Relaxed point defects in ZnIn4P4S (R3m)

Each is one defect in a periodic cell, named by the atoms that it adds and removes. Nearby atoms may have rearranged, and its site needn't be the most stable one. Unless it was free, the lattice is the bulk crystal's, which may come from another functional.

One interstitial F atom (FIn64P64S16Zn16, charge -1), loosely relaxed in r2SCAN:
161
Lattice="-16.513 0 0 -8.2565 -14.3007 0 -8.2565 4.7669 16.7346" pbc="T T T"
Zn -24.757 -14.288 0.004
Zn -20.656 -14.293 -0.001
Zn -16.587 -14.281 0.011
Zn -12.302 -14.282 0.013
Zn -22.711 -10.743 0.004
Zn -18.595 -10.734 -0.001
Zn -14.455 -10.743 0.006
Zn -10.314 -10.73 0.001
Zn -20.657 -7.233 0.017
Zn -8.235 -7.234 0.015
Zn -16.527 -7.142 0
Zn -12.373 -7.138 0.005
Zn -14.451 -3.556 -0.001
Zn -18.515 -3.519 0.016
Zn -10.377 -3.523 0.012
P -6.194 -3.575 2.214
P -22.707 -10.726 2.322
P -18.576 -10.724 2.321
P -14.45 -10.722 2.327
P -10.323 -10.724 2.324
P -20.629 -7.167 2.336
P -16.51 -7.151 2.322
P -12.387 -7.15 2.326
P -8.267 -7.166 2.334
P -18.556 -3.576 2.336
P -14.448 -3.575 2.322
P -10.34 -3.575 2.331
P -16.513 0.002 2.322
P -12.385 0.001 2.318
P -8.266 0.018 2.33
P -4.12 0.017 2.332
In -20.65 -4.761 3.126
In -8.25 -4.761 3.129
In -6.194 -1.2 3.127
In -24.772 -11.915 3.178
In -20.641 -11.917 3.175
In -16.514 -11.907 3.189
In -12.386 -11.908 3.19
In -22.706 -8.342 3.183
In -18.567 -8.347 3.19
In -14.449 -8.341 3.18
In -10.33 -8.346 3.191
In -16.504 -4.773 3.19
In -12.393 -4.771 3.189
In -18.578 -1.191 3.183
In -14.449 -1.192 3.175
In -10.322 -1.191 3.182
P -20.645 -11.916 5.747
P -20.651 -4.76 5.712
P -8.252 -4.76 5.714
P -14.451 -1.188 5.747
P -6.195 -1.198 5.712
P -24.769 -11.916 5.75
P -16.515 -11.911 5.756
P -12.387 -11.912 5.758
P -22.707 -8.344 5.755
P -18.575 -8.341 5.757
P -14.45 -8.34 5.755
P -10.325 -8.341 5.758
P -16.512 -4.767 5.757
P -12.39 -4.766 5.757
P -18.575 -1.188 5.755
P -10.327 -1.187 5.755
In -24.773 -9.534 6.613
In -20.641 -9.534 6.612
In -16.513 -9.531 6.622
In -12.387 -9.532 6.623
In -22.709 -5.952 6.594
In -14.451 -5.958 6.623
In -18.592 -5.949 6.596
In -10.313 -5.949 6.598
In -20.648 -2.383 6.593
In -16.512 -2.382 6.612
In -12.39 -2.381 6.613
In -8.257 -2.382 6.595
In -18.578 1.196 6.613
In -14.45 1.193 6.619
In -10.324 1.197 6.613
In -6.196 1.181 6.596
P -24.774 -9.534 9.18
P -20.637 -9.534 9.179
P -16.52 -9.537 9.189
P -12.377 -9.537 9.189
P -22.706 -5.956 9.169
P -18.583 -5.955 9.169
P -10.317 -5.955 9.172
P -14.449 -5.949 9.189
P -20.644 -2.383 9.168
P -16.51 -2.386 9.179
P -12.389 -2.385 9.18
P -8.256 -2.383 9.17
P -18.58 1.197 9.18
P -14.45 1.193 9.188
P -10.32 1.198 9.18
P -6.193 1.187 9.17
In -22.706 -10.718 10.043
In -14.449 -10.727 10.035
In -20.644 -7.151 10.039
In -24.768 -7.15 10.04
In -16.516 -7.148 10.035
In -12.384 -7.148 10.036
In -22.706 -3.575 10.039
In -18.579 -3.572 10.038
In -10.321 -3.572 10.04
In -20.641 -0.001 10.039
In -16.521 -0.003 10.043
In -12.38 -0.002 10.043
In -8.259 -0.001 10.039
In -26.828 -10.728 10.074
In -18.583 -10.727 10.074
In -14.45 -3.567 10.074
P -22.705 -10.689 12.598
P -28.892 -7.146 12.605
P -24.774 -7.147 12.613
P -20.641 -7.146 12.612
P -16.519 -7.145 12.605
P -26.834 -3.577 12.613
P -22.708 -3.573 12.612
P -18.582 -3.577 12.612
P -14.451 -3.51 12.638
P -24.766 0.004 12.612
P -20.646 0.003 12.612
P -16.545 -0.018 12.597
P -12.353 -0.017 12.597
P -18.522 3.543 12.637
P -10.377 3.546 12.638
P -22.705 3.571 12.605
In -26.835 -8.366 13.441
In -18.578 -8.363 13.44
In -14.45 -8.34 13.431
In -16.496 -4.754 13.44
In -12.407 -4.755 13.44
In -20.622 2.397 13.441
In -8.277 2.398 13.44
In -22.707 -8.329 13.469
In -24.775 -4.768 13.46
In -20.642 -4.767 13.46
In -22.707 -1.187 13.459
In -18.59 -1.196 13.469
In -10.309 -1.196 13.469
In -14.449 -1.079 13.548
In -16.416 2.327 13.55
In -12.483 2.328 13.55
F -14.45 1.19 14.607
S -22.701 -8.35 15.984
S -30.963 -8.341 15.952
S -26.867 -8.315 15.961
S -18.539 -8.308 15.96
S -28.892 -4.813 15.961
S -24.778 -4.769 15.974
S -20.646 -4.764 15.976
S -16.525 -4.817 15.961
S -14.446 -1.422 16.032
S -26.838 -1.188 15.984
S -22.707 -1.183 15.974
S -18.567 -1.192 15.984
S -24.726 2.401 15.961
S -20.682 2.399 15.961
S -16.708 2.493 16.034
S -12.187 2.492 16.033
Zn -14.454 1.177 16.614

One interstitial Mg atom (In28MgP28S7Zn7, charge +2), relaxed in r2SCAN:
71
Lattice="-8.2565 -7.1504 0 2.0641 -10.7255 0 0 -2.3835 16.7346" pbc="T T T"
Mg -6.192 -5.952 1.503
P -6.184 -17.858 2.313
P -4.129 -14.31 2.311
P -6.19 -10.768 2.285
P -2.066 -10.726 2.288
P -4.141 -7.139 2.32
P -0.046 -7.126 2.287
P -2.025 -3.547 2.287
In -4.114 -11.874 3.215
In -0.038 -11.93 3.211
In -2.027 -8.382 3.211
In 0.004 -4.768 3.198
In -6.3 -15.423 3.274
In -6.192 -8.47 3.273
In -4.011 -4.705 3.277
P 0.005 -11.906 5.749
P -2.082 -8.341 5.748
P -0.003 -4.766 5.742
P -6.204 -15.491 5.787
P -4.13 -11.929 5.752
P -6.197 -8.351 5.788
P -4.122 -4.761 5.791
In -4.126 -16.69 6.618
In -6.199 -13.105 6.626
In -2.052 -13.1 6.628
In -4.123 -9.555 6.632
In -0.018 -9.535 6.628
In -2.045 -5.968 6.624
In -0.008 -2.4 6.629
P -4.129 -16.685 9.172
P -6.196 -13.113 9.175
P -2.063 -13.108 9.179
P -4.13 -9.54 9.184
P -0.013 -9.529 9.177
P -2.056 -5.956 9.175
P -0.003 -2.382 9.181
In -6.199 -17.874 10.01
In -4.124 -14.307 10.017
In -6.193 -10.741 10.02
In -2.061 -10.734 10.033
In -4.116 -7.153 10.008
In 0.005 -7.156 10.034
In -2.061 -3.581 10.027
P -6.204 -17.861 12.585
P -4.129 -14.292 12.592
P -0.003 -14.301 12.599
P -6.194 -10.74 12.592
P -2.059 -10.724 12.602
P -4.11 -7.141 12.583
P -0.001 -7.147 12.605
In -6.185 -8.343 13.299
In -6.182 -15.487 13.417
In -2.067 -15.491 13.413
In -4.116 -11.917 13.414
In 0.008 -11.928 13.416
In -2.055 -8.353 13.419
In -0.004 -4.771 13.419
S -2.058 -15.472 15.949
S -6.218 -8.328 15.874
S -6.205 -15.453 15.951
S -4.117 -11.934 15.951
S -0.032 -11.915 15.951
S -2.041 -8.348 15.955
S -0.025 -4.777 15.953
Zn -4.137 -16.482 16.675
Zn 1.893 -13.197 16.674
Zn -6.198 -13.078 16.704
Zn -2.067 -13.114 16.702
Zn -3.943 -9.642 16.687
Zn 0.021 -9.541 16.705
Zn -2.079 -5.972 16.705

One interstitial Mg atom (In28MgP28S7Zn7), loosely relaxed in r2SCAN:
71
Lattice="-8.2565 -7.1504 0 2.0641 -10.7255 0 0 -2.3835 16.7346" pbc="T T T"
Mg -0.134 -12.533 0.003
Zn -6.216 -10.636 0.023
Zn 0.019 -7.283 0.034
Zn -4.227 -7.119 0.011
Zn -7.957 -6.937 0.049
Zn -4.327 -14.075 0.072
Zn -2.438 -10.4 0.124
P -2.089 -3.461 2.042
P -6.203 -17.793 2.347
P -6.196 -10.643 2.327
P -4.142 -7.07 2.318
P -0.025 -7.092 2.335
P -4.189 -14.233 2.359
P -2.089 -10.629 2.392
In -4.108 -4.652 3.069
In -0.049 -4.661 3.074
In -6.228 -15.427 3.244
In -4.157 -11.86 3.218
In -0.002 -11.898 3.22
In -6.191 -8.266 3.201
In -2.082 -8.253 3.231
P -4.111 -4.741 5.667
P -0.014 -4.726 5.679
P -6.199 -15.465 5.787
P -4.141 -11.887 5.774
P -0.008 -11.895 5.766
P -6.194 -8.313 5.759
P -2.065 -8.304 5.782
In -4.101 -16.652 6.587
In -6.212 -13.079 6.613
In -2.077 -13.124 6.586
In -4.124 -9.51 6.618
In 0.001 -9.512 6.63
In -2.052 -5.915 6.598
In 0.008 -2.375 6.607
P -2.066 -13.161 9.141
P -4.116 -16.684 9.154
P -6.166 -13.12 9.191
P -4.103 -9.537 9.173
P 0.015 -9.54 9.195
P -2.041 -5.959 9.165
P 0.011 -2.398 9.177
In -6.164 -17.897 10.036
In -2.038 -10.789 9.971
In -6.162 -10.737 10.022
In -4.113 -7.151 10.008
In -2.056 -3.593 10.04
In -4.103 -14.337 10.109
In 0.023 -7.151 10.057
P -2.007 -10.889 12.524
P -6.155 -17.919 12.622
P -6.113 -10.779 12.579
P -4.076 -7.231 12.57
P 0.047 -7.188 12.639
P -2.012 -3.626 12.61
P -3.938 -14.469 12.67
In -2.018 -8.529 13.284
In -6.098 -15.518 13.44
In -4.076 -12.062 13.389
In -6.136 -8.4 13.424
In 0.068 -4.776 13.443
In 0.063 -11.995 13.472
In -1.732 -15.736 13.777
Zn -2.243 -6.585 15.692
S -2.062 -8.892 15.822
S -4.305 -11.763 15.913
S 0.242 -4.42 15.944
S -6.349 -15.444 15.973
S 0.013 -12.096 16.012
S -6.101 -8.11 15.955
S -2.581 -14.983 16.062

One interstitial Mg atom (In28MgP28S7Zn7, charge +1, atomic moments summing to 0.5 μB), loosely relaxed in r2SCAN:
71
Lattice="-8.2565 -7.1504 0 2.0641 -10.7255 0 0 -2.3835 16.7346" pbc="T T T"
Zn -4.21 -14.14 0.02
Zn -6.211 -10.709 0.009
Zn -2.432 -10.575 0.011
Zn 0.07 -7.324 0.03
Zn -4.172 -7.196 0.013
Mg 0.012 -12.231 0.255
P -2.063 -3.536 2.147
P -6.211 -17.87 2.289
P -4.154 -14.288 2.319
P -6.178 -10.707 2.311
P -2.058 -10.726 2.299
P -4.137 -7.14 2.317
P -0.007 -7.148 2.326
In -4.124 -4.74 3.121
In 0.006 -4.742 3.124
In -6.205 -15.487 3.202
In -4.133 -11.923 3.197
In -6.194 -8.335 3.185
In -2.067 -8.336 3.182
In 0.004 -11.914 3.289
P -6.197 -8.334 5.74
P -2.066 -8.341 5.74
P -4.12 -4.76 5.696
P -0.018 -4.752 5.698
P -6.187 -15.492 5.754
P -4.132 -11.904 5.751
P -0.006 -11.911 5.794
In -4.109 -16.683 6.594
In -6.207 -13.101 6.577
In -2.085 -13.133 6.6
In -4.125 -9.525 6.605
In 0.005 -9.507 6.624
In -2.061 -5.957 6.582
In 0.02 -2.396 6.606
P -6.202 -13.093 9.148
P -4.123 -16.682 9.162
P -2.072 -13.118 9.157
P -4.116 -9.518 9.168
P 0.004 -9.517 9.185
P -2.056 -5.953 9.151
P -0.002 -2.376 9.165
In -6.185 -17.874 10.025
In -4.142 -14.303 10.005
In -6.181 -10.715 10
In -2.053 -10.742 10
In -4.111 -7.138 10.026
In 0.008 -7.135 10.042
In -2.06 -3.581 10.006
P -6.197 -17.868 12.61
P -4.147 -14.3 12.573
P -6.194 -10.694 12.564
P -2.051 -10.744 12.568
P -4.105 -7.117 12.608
P -0.004 -7.12 12.627
P -2.064 -3.579 12.584
In -6.197 -15.488 13.439
In -2.066 -15.46 13.436
In -4.135 -11.914 13.361
In 0.009 -11.943 13.436
In -2.055 -8.368 13.404
In -6.169 -8.322 13.402
In 0.011 -4.733 13.441
S -2.29 -15.207 15.943
S -4.28 -11.849 15.9
S -2.03 -8.822 15.903
S -6.04 -8.155 15.936
S 0.221 -4.482 15.945
S -6.271 -15.483 15.964
S 0.056 -12.088 15.98
Zn -2.052 -6.578 16.534
Zn -7.877 -9.346 16.726

One interstitial Al atom (AlIn28P28S7Zn7, charge +3), relaxed in r2SCAN:
71
Lattice="-8.2565 -7.1504 0 2.0641 -10.7255 0 0 -2.3835 16.7346" pbc="T T T"
Zn -3.579 -7.428 0.007
Al -6.156 -5.956 1.436
P -6.066 -17.808 2.244
P -4.114 -14.41 2.235
P -6.154 -10.796 2.245
P -2.035 -10.732 2.241
P -4.188 -7.077 2.242
P -0.037 -7.124 2.246
P -1.972 -3.521 2.25
In -4.074 -11.879 3.202
In -0.001 -11.914 3.205
In -1.982 -8.406 3.218
In 0.033 -4.773 3.192
In -6.302 -15.411 3.283
In -6.162 -8.516 3.269
In -3.95 -4.66 3.27
P -4.103 -11.936 5.726
P 0.049 -11.885 5.729
P -2.072 -8.33 5.736
P 0.019 -4.758 5.728
P -6.181 -15.476 5.782
P -6.172 -8.342 5.768
P -4.1 -4.75 5.768
In -4.103 -16.681 6.603
In -6.179 -13.089 6.624
In -2.013 -13.087 6.605
In -4.108 -9.559 6.617
In 0.005 -9.517 6.621
In -2.026 -5.953 6.616
In 0.023 -2.395 6.625
P -2.033 -13.097 9.148
P -4.105 -16.675 9.151
P -6.169 -13.094 9.166
P -4.11 -9.534 9.164
P 0.013 -9.514 9.163
P -2.043 -5.951 9.16
P 0.024 -2.374 9.171
In -6.172 -17.864 9.994
In -4.095 -14.294 9.986
In -6.168 -10.725 10.021
In -2.037 -10.725 9.998
In -4.101 -7.151 9.995
In 0.027 -7.137 10.008
In -2.037 -3.574 10.004
P -6.172 -17.857 12.574
P -4.101 -14.286 12.561
P -6.167 -10.729 12.602
P -2.028 -10.719 12.564
P -4.088 -7.138 12.583
P 0.026 -7.132 12.577
P -2.046 -3.568 12.575
In -6.154 -8.338 13.305
In -6.16 -15.475 13.372
In -2.045 -15.481 13.383
In -4.076 -11.913 13.37
In 0.033 -11.922 13.381
In -2.02 -8.352 13.366
In 0.013 -4.761 13.397
S -2.071 -15.485 15.929
S -6.226 -15.384 15.915
S -4.083 -11.953 15.924
S -0.08 -11.896 15.923
S -1.967 -8.323 15.916
S -6.488 -8.154 15.939
S -0.029 -4.732 15.933
Zn -4.203 -16.422 16.617
Zn -2.057 -13.15 16.648
Zn 1.828 -13.134 16.622
Zn -6.225 -13.037 16.667
Zn 0.066 -9.518 16.659
Zn -2.073 -5.93 16.67

One interstitial Al atom (AlIn28P28S7Zn7, charge +1), relaxed in r2SCAN:
71
Lattice="-8.2565 -7.1504 0 2.0641 -10.7255 0 0 -2.3835 16.7346" pbc="T T T"
Zn -3.355 -7.555 0.087
Zn -2.99 -4.162 0.183
Al -5.034 -5.372 0.707
P -2.017 -3.567 2.237
P -6.182 -17.887 2.307
P -4.072 -14.402 2.255
P -6.135 -10.758 2.287
P -2.04 -10.714 2.273
P 0.054 -7.163 2.286
P -4.165 -7.126 2.278
In 0.02 -11.924 3.149
In 0.034 -4.776 3.129
In -6.177 -15.534 3.203
In -4.063 -11.924 3.162
In -6.214 -8.407 3.179
In -1.975 -8.367 3.191
In -3.927 -4.696 3.389
P -4.108 -11.932 5.72
P 0.006 -11.919 5.715
P -6.186 -8.348 5.731
P -2.06 -8.33 5.734
P 0.004 -4.765 5.706
P -6.171 -15.489 5.753
P -4.127 -4.782 5.868
In -4.145 -16.723 6.643
In -6.186 -13.1 6.589
In -2.037 -13.091 6.627
In -4.119 -9.543 6.583
In 0.017 -9.542 6.582
In -2.015 -5.969 6.642
In 0.005 -2.394 6.588
P -6.172 -13.071 9.148
P -4.105 -9.513 9.15
P 0.019 -9.501 9.145
P -4.111 -16.679 9.197
P -2.033 -13.099 9.173
P -2.043 -5.946 9.195
P 0.018 -2.367 9.153
In -6.189 -17.864 10.018
In -4.112 -14.281 9.997
In -6.163 -10.696 10.023
In -2.033 -10.714 9.986
In 0.04 -7.125 10.024
In -2.026 -3.566 10.037
In -4.101 -7.15 10.055
P -2.019 -10.715 12.545
P -6.183 -17.842 12.583
P -4.115 -14.262 12.562
P -6.16 -10.672 12.597
P -4.091 -7.129 12.649
P 0.033 -7.089 12.587
P -2.023 -3.558 12.604
In -6.171 -15.46 13.397
In -2.045 -15.441 13.401
In -4.085 -11.878 13.378
In 0.029 -11.91 13.427
In -1.991 -8.354 13.379
In -6.175 -8.301 13.441
In 0.055 -4.722 13.488
S -4.643 -18.748 15.925
S -6.264 -15.284 15.927
S -2.172 -15.328 15.912
S -4.067 -11.945 15.92
S -0.04 -11.924 15.949
S -1.786 -8.514 15.89
S 0.106 -4.631 15.949
Zn -4.27 -16.151 16.679
Zn 1.927 -13.153 16.723
Zn -2.035 -13.068 16.682
Zn -6.256 -12.908 16.72
Zn 0.177 -9.593 16.7

One interstitial Al atom (AlIn28P28S7Zn7, charge -1), loosely relaxed in r2SCAN:
71
Lattice="-8.2565 -7.1504 0 2.0641 -10.7255 0 0 -2.3835 16.7346" pbc="T T T"
Zn -5.918 -10.784 0.011
Zn -2.185 -10.653 0.032
Zn 2.041 -10.673 0.03
Al -3.206 -3.99 0.042
Zn -4.424 -14.245 0.06
Zn -4.322 -6.115 0.247
P -6.25 -10.779 2.311
P 1.992 -10.786 2.345
P -4.225 -7.17 2.324
P -0.023 -7.242 2.314
P -2.223 -3.624 2.283
P -4.21 -14.35 2.383
P -2.147 -10.755 2.353
In -2.133 -8.358 3.13
In -0.098 -4.83 3.053
In -6.244 -15.567 3.247
In -4.199 -11.969 3.219
In -0.085 -11.977 3.162
In -6.246 -8.398 3.168
In -4.213 -4.84 3.305
P -0.055 -11.955 5.747
P -2.101 -8.355 5.719
P -0.06 -4.802 5.681
P -6.225 -15.541 5.806
P -4.173 -11.937 5.786
P -6.253 -8.383 5.753
P -4.19 -4.805 5.855
In -6.252 -13.137 6.592
In -2.105 -13.138 6.641
In -0.055 -9.575 6.602
In -4.153 -9.539 6.589
In -2.087 -5.996 6.624
In -0.054 -2.441 6.597
In -4.171 -16.757 6.678
P -4.141 -16.738 9.24
P -6.214 -13.129 9.165
P -2.084 -13.146 9.2
P -0.029 -9.561 9.172
P -4.105 -9.522 9.153
P -2.071 -5.99 9.201
P -0.028 -2.423 9.178
In -6.23 -17.917 10.045
In -4.154 -14.339 10.045
In -2.076 -10.768 10.048
In -6.157 -10.73 9.969
In -4.114 -7.18 10.125
In -0.001 -7.187 10.058
In -2.083 -3.619 10.074
P -6.068 -10.689 12.511
P -6.209 -17.903 12.608
P -4.115 -14.334 12.602
P -2.041 -10.767 12.588
P 0.025 -7.16 12.622
P -4.075 -7.189 12.709
P -2.054 -3.621 12.652
In 0.141 -4.729 13.292
In -6.168 -15.524 13.472
In -2.061 -15.531 13.545
In -4.078 -11.966 13.5
In 0.001 -11.958 13.482
In -6.196 -8.349 13.464
In -1.987 -8.42 13.553
S -7.533 -11.583 15.769
S -1.882 -8.836 15.937
S -6.499 -8.165 15.942
Zn -1.224 -5.495 15.931
S -6.33 -15.497 15.979
S -2.552 -15.314 16.012
S -0.039 -12.142 15.987
S -4.082 -11.954 15.962
Zn 0.031 -9.775 16.722

One interstitial Al atom (AlIn28P28S7Zn7, atomic moments summing to 0.5 μB), loosely relaxed in r2SCAN:
71
Lattice="-8.2565 -7.1504 0 2.0641 -10.7255 0 0 -2.3835 16.7346" pbc="T T T"
Zn -6.152 -17.716 0.025
Zn -5.915 -10.774 0.02
Zn -2.126 -10.734 0.034
Zn -0.041 -7.316 0.013
Zn -4.406 -14.221 0.063
Al -2.936 -4.046 0.079
Zn -4.288 -6.457 0.205
P -6.279 -10.784 2.309
P -2.166 -10.78 2.348
P 1.968 -10.785 2.323
P -0.069 -7.232 2.323
P -4.245 -14.355 2.38
P -4.242 -7.177 2.381
P -2.262 -3.685 2.356
In -0.105 -4.841 3.107
In -6.282 -15.569 3.238
In -4.226 -11.977 3.226
In -0.105 -11.99 3.153
In -6.292 -8.411 3.174
In -2.145 -8.392 3.155
In -4.282 -4.844 3.347
P -0.062 -11.964 5.736
P -6.267 -8.387 5.75
P -2.112 -8.365 5.726
P -0.064 -4.807 5.704
P -6.252 -15.547 5.791
P -4.187 -11.949 5.785
P -4.211 -4.814 5.878
In -6.259 -13.154 6.601
In -2.113 -13.138 6.642
In -0.068 -9.588 6.608
In -4.168 -9.549 6.576
In -2.096 -6.004 6.622
In -0.065 -2.442 6.603
In -4.203 -16.76 6.671
P -4.107 -9.528 9.133
P -4.16 -16.735 9.228
P -6.216 -13.135 9.17
P -2.088 -13.144 9.206
P -0.031 -9.569 9.181
P -2.072 -5.989 9.196
P -0.034 -2.423 9.179
In -6.157 -10.73 9.94
In -6.23 -17.924 10.047
In -4.155 -14.342 10.041
In -2.083 -10.765 10.045
In -4.128 -7.179 10.062
In -0.007 -7.191 10.055
In -2.087 -3.621 10.069
P -6.063 -10.688 12.483
P -6.211 -17.902 12.616
P -4.131 -14.33 12.609
P -2.051 -10.755 12.601
P -4.1 -7.163 12.644
P 0.014 -7.152 12.634
P -2.063 -3.616 12.658
In 0.142 -4.712 13.274
In -6.187 -8.35 13.425
In -6.18 -15.525 13.47
In -2.08 -15.527 13.514
In -4.092 -11.963 13.492
In -0.001 -11.951 13.469
In -2.038 -8.389 13.469
S -7.379 -11.426 15.71
S -6.331 -8.126 15.941
S -6.354 -15.495 15.983
S -2.43 -15.478 16.025
S -4.02 -12.018 15.966
S -0.023 -12.045 15.986
S -2.073 -8.671 15.955
Zn -1.06 -5.276 16.038

One interstitial Al atom (AlIn28P28S7Zn7, charge +2, atomic moments summing to 0.5 μB), relaxed in r2SCAN:
71
Lattice="-8.2565 -7.1504 0 2.0641 -10.7255 0 0 -2.3835 16.7346" pbc="T T T"
Zn -3.582 -7.442 0.035
Al -6.151 -5.955 1.406
P -4.096 -14.391 2.234
P -6.077 -17.808 2.255
P -6.161 -10.782 2.263
P -2.052 -10.738 2.26
P -4.18 -7.082 2.259
P -0.017 -7.134 2.267
P -1.969 -3.513 2.266
In -4.083 -11.921 3.186
In 0.011 -11.876 3.188
In -2.008 -8.382 3.202
In 0.031 -4.772 3.18
In -6.271 -15.411 3.271
In -6.169 -8.493 3.256
In -3.955 -4.658 3.254
P -4.104 -11.93 5.73
P 0.035 -11.898 5.73
P -2.059 -8.338 5.737
P 0.023 -4.761 5.726
P -6.182 -15.478 5.781
P -6.171 -8.346 5.768
P -4.093 -4.753 5.766
In -4.099 -16.68 6.591
In -6.173 -13.091 6.621
In -2.022 -13.091 6.607
In -4.1 -9.557 6.612
In 0.006 -9.53 6.612
In -2.022 -5.961 6.606
In 0.016 -2.393 6.612
P -4.104 -16.674 9.146
P -6.172 -13.094 9.168
P -2.039 -13.097 9.155
P -4.111 -9.529 9.164
P 0.007 -9.518 9.157
P -2.04 -5.948 9.155
P 0.022 -2.373 9.163
In -6.177 -17.86 9.982
In -4.099 -14.296 9.992
In -6.169 -10.721 10.019
In -2.041 -10.723 10.004
In -4.098 -7.146 9.996
In 0.025 -7.142 10.007
In -2.037 -3.571 10.002
P -6.183 -17.853 12.549
P -4.105 -14.29 12.566
P -6.169 -10.724 12.592
P -2.034 -10.72 12.57
P -4.089 -7.14 12.576
P 0.019 -7.133 12.575
P -2.044 -3.565 12.573
In -6.169 -8.327 13.308
In -6.167 -15.479 13.375
In -2.04 -15.484 13.387
In -4.086 -11.913 13.379
In 0.033 -11.918 13.389
In -2.026 -8.353 13.382
In 0.016 -4.76 13.399
S -2.061 -15.484 15.923
S -6.218 -15.386 15.912
S -4.083 -11.964 15.927
S -0.075 -11.893 15.925
S -1.965 -8.334 15.929
S -6.481 -8.159 15.885
S -0.031 -4.733 15.932
Zn -4.195 -16.443 16.619
Zn 1.844 -13.128 16.633
Zn -2.052 -13.152 16.673
Zn -6.235 -13.039 16.69
Zn 0.08 -9.515 16.684
Zn -2.072 -5.932 16.691

One interstitial Co atom (CoIn28P28S7Zn7, charge +3, atomic moments summing to 3.2 μB), loosely relaxed in r2SCAN:
71
Lattice="-8.2565 -7.1504 0 2.0641 -10.7255 0 0 -2.3835 16.7346" pbc="T T T"
Co -6.158 -5.966 1.646
P -6.1 -17.83 2.262
P -4.135 -14.397 2.261
P -6.171 -10.795 2.274
P -2.062 -10.726 2.273
P -4.194 -7.101 2.273
P -0.063 -7.139 2.276
P -2.013 -3.533 2.275
In -6.305 -15.427 3.248
In -4.098 -11.923 3.178
In 0.001 -11.898 3.173
In -6.182 -8.483 3.244
In -2.069 -8.371 3.186
In 0.005 -4.776 3.173
In -4.01 -4.687 3.249
P -4.128 -11.934 5.728
P 0.017 -11.9 5.723
P -2.081 -8.341 5.731
P -0.004 -4.769 5.727
P -6.204 -15.49 5.771
P -6.197 -8.355 5.766
P -4.119 -4.757 5.77
In -4.128 -16.687 6.608
In -6.201 -13.097 6.625
In -2.048 -13.089 6.616
In -4.127 -9.554 6.623
In -0.017 -9.528 6.627
In -2.056 -5.963 6.626
In -0.01 -2.394 6.628
P -4.126 -16.683 9.162
P -6.193 -13.106 9.174
P -2.058 -13.102 9.164
P -4.127 -9.542 9.174
P 0.001 -9.535 9.175
P -2.06 -5.962 9.175
P -0.002 -2.386 9.177
In -6.19 -17.872 10.045
In -4.124 -14.296 10.037
In -4.13 -7.153 10.041
In -2.069 -3.575 10.049
In -6.195 -10.724 10.054
In -2.061 -10.723 10.053
In 0.002 -7.148 10.053
P -6.196 -17.869 12.614
P -4.13 -14.293 12.599
P -0.003 -14.3 12.607
P -6.197 -10.734 12.618
P -2.063 -10.723 12.608
P 0 -7.151 12.61
P -4.12 -7.144 12.609
In -6.187 -15.487 13.435
In -2.069 -15.487 13.432
In -4.12 -11.918 13.435
In 0 -11.924 13.434
In -6.186 -8.345 13.379
In -2.059 -8.348 13.437
In -0.009 -4.774 13.436
S -6.207 -15.474 15.96
S -2.072 -15.478 15.958
S -4.131 -11.916 15.962
S -0.02 -11.921 15.961
S -6.208 -8.329 15.991
S -2.061 -8.338 15.962
S -0.019 -4.773 15.959
Zn -4.139 -16.563 16.641
Zn 1.955 -13.17 16.645
Zn -4.024 -9.59 16.649
Zn -6.2 -13.091 16.688
Zn -2.072 -13.108 16.682
Zn 0.008 -9.546 16.687
Zn -2.084 -5.967 16.688

One interstitial Co atom (CoIn28P28S7Zn7, charge +1, atomic moments summing to 1.9 μB), loosely relaxed in r2SCAN:
71
Lattice="-8.2565 -7.1504 0 2.0641 -10.7255 0 0 -2.3835 16.7346" pbc="T T T"
Co -6.136 -5.989 2.212
P -6.123 -17.867 2.266
P -4.133 -14.366 2.267
P -6.156 -10.807 2.275
P -2.055 -10.74 2.293
P -4.143 -7.134 2.259
P -0.057 -7.147 2.284
P -2.001 -3.527 2.277
In -6.296 -15.446 3.241
In -4.084 -11.963 3.196
In 0.029 -11.886 3.188
In -6.161 -8.501 3.241
In -2.082 -8.373 3.19
In 0.018 -4.781 3.167
In -3.994 -4.69 3.245
P -4.118 -11.943 5.748
P 0.019 -11.914 5.743
P -2.074 -8.349 5.744
P 0.007 -4.774 5.731
P -6.196 -15.497 5.766
P -6.184 -8.365 5.765
P -4.109 -4.764 5.768
In -4.115 -16.699 6.585
In -6.188 -13.112 6.618
In -2.039 -13.108 6.624
In -4.113 -9.565 6.621
In -0.007 -9.545 6.618
In -2.037 -5.975 6.614
In 0.004 -2.407 6.617
P -4.12 -16.69 9.153
P -6.187 -13.116 9.173
P -2.05 -13.111 9.181
P -4.12 -9.548 9.176
P -0.004 -9.536 9.172
P -2.049 -5.962 9.17
P 0.005 -2.393 9.173
In -6.183 -17.882 10.007
In -4.115 -14.316 10.018
In -6.182 -10.741 10.027
In -2.052 -10.737 10.044
In -4.113 -7.16 10.005
In 0.013 -7.16 10.034
In -2.049 -3.588 10.037
P -6.19 -17.874 12.576
P -4.122 -14.304 12.59
P -6.183 -10.735 12.591
P -2.055 -10.727 12.608
P 0.009 -7.152 12.601
P -4.111 -7.147 12.574
P -2.056 -3.578 12.604
In -6.179 -15.503 13.426
In -2.054 -15.501 13.424
In -4.114 -11.929 13.425
In 0.016 -11.925 13.427
In -6.177 -8.345 13.371
In -2.052 -8.346 13.428
In 0.015 -4.776 13.431
S -6.194 -15.494 15.948
S -2.066 -15.494 15.948
S -4.122 -11.914 15.949
S -6.189 -8.338 15.899
S 0.009 -11.928 15.951
S -2.063 -8.34 15.952
S 0.008 -4.767 15.951
Zn -4.125 -16.668 16.666
Zn -6.182 -13.099 16.691
Zn -2.055 -13.115 16.707
Zn 0.018 -9.553 16.698
Zn -4.118 -9.536 16.655
Zn -2.074 -5.973 16.692
Zn 0.003 -2.397 16.665
